Relaxed structures: Pnma YCrO3(001) on Pm-3m SrTiO3(110)

1 cell of YCrO3(001) on 2 of SrTiO3(110), with [100] along [1-10]; the film is strained by +3.7% and −0.2% in the plane and −1.5% along its normal. The learned potential PET-MAD placed the film on the substrate, for up to three pairs of terminations. DFT then relaxed up to 6 Å on each side of the interface, with the rest of the substrate held and the rest of the film rigid, and the same atoms of each slab alone.

The strained slab of Pnma YCrO3(001) alone (14 Cr, 42 O and 14 Y atoms), relaxed in r2SCAN+rVV10:
70
Lattice="0 5.5182 0 -7.804 0 0 0 0 30.24" pbc="T T F"
O -6.039 3.706 6.583
O -1.779 3.708 6.583
O -3.91 5.342 7.096
Y -0.007 2.639 7.322
Y -3.91 3.122 7.403
Cr -5.826 5.384 7.459
Cr -1.995 5.386 7.461
O -0.007 0.282 7.707
O -5.438 1.666 8.387
O -2.379 1.665 8.387
O -5.518 4.511 9.09
O -2.302 4.512 9.092
O -0.007 3.015 9.449
Y -3.911 0.444 9.818
Cr -5.864 2.791 9.978
Cr -1.954 2.791 9.979
Y -0.007 5.226 10.055
O -3.909 2.624 10.488
O -6.314 1.154 10.97
O -1.502 1.156 10.974
O -6.303 3.901 11.558
O -1.513 3.901 11.559
O -3.91 5.371 12.008
Y -0.004 2.43 12.433
Cr -5.861 0.042 12.547
Cr -1.959 0.043 12.547
Y -3.913 3.175 12.661
O -0.007 0.232 13.086
O -5.438 1.716 13.537
O -2.408 1.711 13.541
O -5.438 4.475 14.13
O -2.405 4.472 14.127
O -0.007 2.989 14.581
Y -3.912 0.416 15.007
Cr -5.862 2.801 15.121
Cr -1.96 2.803 15.121
Y -0.005 5.189 15.232
O -3.91 2.613 15.66
O -6.284 1.129 16.111
O -1.513 1.132 16.113
O -6.285 3.889 16.702
O -1.512 3.892 16.7
O -3.91 5.371 17.154
Y -0.004 2.43 17.58
Cr -5.861 0.042 17.693
Cr -1.959 0.043 17.693
Y -3.913 3.175 17.807
O -0.007 0.232 18.232
O -5.438 1.716 18.683
O -2.408 1.711 18.688
O -5.4 4.454 19.267
O -2.423 4.454 19.266
O -0.014 3.021 19.747
Y -3.912 0.397 20.166
Cr -5.874 2.822 20.279
Cr -1.954 2.821 20.279
Y -0.013 5.191 20.446
O -3.913 2.576 20.826
O -6.237 1.127 21.146
O -1.594 1.123 21.147
O -6.27 3.93 21.902
O -1.562 3.928 21.908
O -3.915 5.238 22.574
Cr -5.884 0.188 22.783
Cr -1.939 0.186 22.786
Y -0.008 2.431 22.89
Y -3.911 2.915 22.965
O -0.01 0.186 23.19
O -5.673 1.831 23.701
O -2.15 1.828 23.702
